Relaxed point defects in Ca3SbBO3 (P63/mmc)

Each is one defect in a periodic cell, named by the atoms that it adds and removes. Nearby atoms may have rearranged, and its site needn't be the most stable one. Unless it was free, the lattice is the bulk crystal's, which may come from another functional.

One interstitial Cu atom (B8Ca24CuO24Sb8, charge +1), loosely relaxed in r2SCAN:
65
Lattice="10.2646 0 0 5.1323 8.8894 0 0 0 12.7817" pbc="T T T"
Sb 5.103 0.155 0.024
Sb 2.69 4.333 0.03
Sb 15.355 8.858 0.005
Cu 4.609 2.657 0.799
Ca 2.342 1.345 1.519
Ca 7.714 1.478 1.484
Ca 5.144 5.931 1.484
Ca 10.245 5.906 1.498
Ca 5.109 0.007 3.225
O 3.92 2.254 3.214
O 9.044 2.267 3.235
B 10.237 2.947 3.236
O 10.25 4.321 3.196
Ca 2.568 4.411 3.223
Ca 7.681 4.425 3.224
O 6.497 6.685 3.235
O 8.88 6.707 3.196
O 11.63 6.697 3.178
O 14.012 6.711 3.22
B 7.681 7.379 3.235
B 12.815 7.39 3.206
O 12.811 8.766 3.218
O 6.308 2.261 3.258
O 11.421 2.252 3.263
B 5.117 2.948 3.253
O 5.112 4.323 3.257
O 7.668 8.752 3.261
Ca 15.324 8.84 3.271
Ca 2.538 1.455 4.993
Ca 7.69 1.466 4.99
Ca 5.125 5.916 4.991
Ca 10.264 5.918 4.955
Sb 12.816 4.449 6.369
Sb 7.733 4.456 6.377
Sb 5.127 8.88 6.418
Sb 10.266 8.864 6.379
Ca 5.154 2.969 7.712
Ca 10.29 2.968 7.819
Ca 7.721 7.419 7.819
Ca 12.833 7.404 7.832
O 6.557 2.172 9.431
O 5.165 4.582 9.432
Ca 5.139 0.008 9.543
B 2.594 1.491 9.548
B 7.739 1.48 9.518
O 3.784 2.177 9.484
Ca 2.581 4.436 9.547
Ca 7.763 4.475 9.526
B 5.157 5.952 9.517
Ca 0.025 0.007 9.562
O 2.596 0.117 9.582
O 7.722 0.108 9.575
O 1.405 2.18 9.581
O 8.93 2.163 9.562
O 10.289 4.558 9.627
B 10.287 5.933 9.634
O 3.96 6.624 9.573
O 6.343 6.642 9.562
O 9.097 6.622 9.623
O 11.478 6.62 9.66
Ca 5.24 3.019 11.061
Ca 10.27 2.926 11.322
Ca 7.675 7.419 11.321
Ca 12.89 7.433 11.317
Sb 7.669 4.423 12.773

One interstitial Cu atom (B8Ca24CuO24Sb8, charge -1), loosely relaxed in r2SCAN:
65
Lattice="10.2646 0 0 5.1323 8.8894 0 0 0 12.7817" pbc="T T T"
Sb 5.12 8.868 0.005
Cu 5.118 2.851 0.966
Ca 10.257 5.916 1.437
Ca 2.591 1.497 1.455
Ca 7.639 1.516 1.454
Ca 5.133 5.777 1.451
Ca 5.117 8.845 3.142
Ca 5.124 0.027 3.213
O 9.063 2.263 3.199
O 11.445 2.265 3.2
B 10.253 2.95 3.197
B 5.125 2.952 3.226
O 10.253 4.324 3.2
Ca 2.584 4.413 3.214
Ca 7.665 4.41 3.216
O 6.501 6.695 3.194
O 8.882 6.713 3.198
O 11.638 6.702 3.189
O 14.019 6.71 3.193
B 7.686 7.389 3.193
B 12.825 7.392 3.188
O 7.677 8.765 3.196
O 12.82 8.768 3.193
O 3.921 2.247 3.356
O 6.326 2.257 3.395
O 5.113 4.338 3.399
Ca 10.258 5.917 4.925
Ca 7.723 1.448 4.973
Ca 2.527 1.451 4.965
Ca 5.123 5.944 4.977
Sb 7.717 4.45 6.397
Sb 12.8 4.451 6.395
Sb 5.127 8.88 6.391
Sb 10.26 8.855 6.386
Ca 5.132 2.963 7.764
Ca 10.263 2.957 7.825
Ca 7.698 7.407 7.832
Ca 12.821 7.405 7.838
O 3.753 2.169 9.495
O 6.517 2.169 9.494
O 10.261 4.546 9.532
O 5.133 4.566 9.488
B 5.13 5.938 9.547
O 9.069 6.609 9.547
O 2.57 0.106 9.58
O 7.691 0.103 9.582
B 2.566 1.48 9.551
B 7.702 1.477 9.551
O 1.375 2.165 9.572
O 8.895 2.158 9.574
Ca 7.728 4.457 9.567
Ca 12.802 4.451 9.572
B 10.26 5.922 9.561
O 3.936 6.619 9.577
O 6.319 6.626 9.576
O 11.45 6.609 9.57
Ca 10.258 8.87 9.576
Ca 15.393 8.885 9.61
Ca 5.14 2.986 11.18
Ca 10.266 2.967 11.342
Ca 7.709 7.4 11.348
Ca 12.81 7.393 11.353
Sb 12.779 4.435 12.751
Sb 7.763 4.464 12.75
Sb 10.243 8.856 12.763

One interstitial Cu atom (B8Ca24CuO24Sb8, atomic moments summing to 0.4 μB), loosely relaxed in r2SCAN:
65
Lattice="10.2646 0 0 5.1323 8.8894 0 0 0 12.7817" pbc="T T T"
Sb 5.096 0.073 0.004
Sb 2.606 4.369 -0.001
Sb 15.357 8.859 0
Cu 4.783 2.759 0.868
Ca 2.42 1.391 1.487
Ca 7.645 1.52 1.462
Ca 5.147 5.845 1.462
Ca 10.255 5.912 1.45
Ca 5.11 0.005 3.216
O 9.044 2.27 3.212
O 11.422 2.253 3.235
B 10.237 2.949 3.213
O 10.251 4.323 3.189
Ca 2.568 4.411 3.222
Ca 7.681 4.426 3.213
O 6.498 6.68 3.213
O 8.88 6.707 3.19
O 11.633 6.701 3.172
O 14.015 6.709 3.203
B 7.68 7.378 3.213
B 12.819 7.392 3.19
O 7.666 8.752 3.233
O 12.816 8.768 3.2
Ca 15.331 8.842 3.201
O 3.916 2.249 3.269
O 6.308 2.253 3.328
B 5.116 2.946 3.271
O 5.108 4.325 3.333
Ca 10.266 5.918 4.933
Ca 2.528 1.45 4.974
Ca 7.703 1.459 4.98
Ca 5.122 5.93 4.983
Sb 12.815 4.448 6.397
Sb 7.728 4.455 6.387
Sb 5.127 8.877 6.413
Sb 10.264 8.862 6.399
Ca 5.153 2.97 7.739
Ca 10.283 2.961 7.826
Ca 7.71 7.415 7.826
Ca 12.833 7.403 7.842
B 7.73 1.477 9.538
O 3.78 2.175 9.489
O 6.549 2.172 9.458
Ca 7.756 4.471 9.543
O 5.161 4.577 9.462
B 5.149 5.947 9.54
Ca 0.017 0.005 9.589
Ca 5.136 0 9.566
O 2.592 0.115 9.584
O 7.712 0.103 9.59
B 2.59 1.49 9.554
O 1.401 2.179 9.583
O 8.923 2.156 9.575
Ca 2.572 4.438 9.567
O 10.281 4.554 9.569
B 10.279 5.929 9.593
O 3.951 6.619 9.59
O 6.334 6.641 9.575
O 9.089 6.618 9.575
O 11.469 6.616 9.617
Ca 5.218 3.005 11.123
Ca 10.273 2.96 11.337
Ca 7.705 7.41 11.338
Ca 12.843 7.41 11.345
Sb 7.745 4.459 12.743
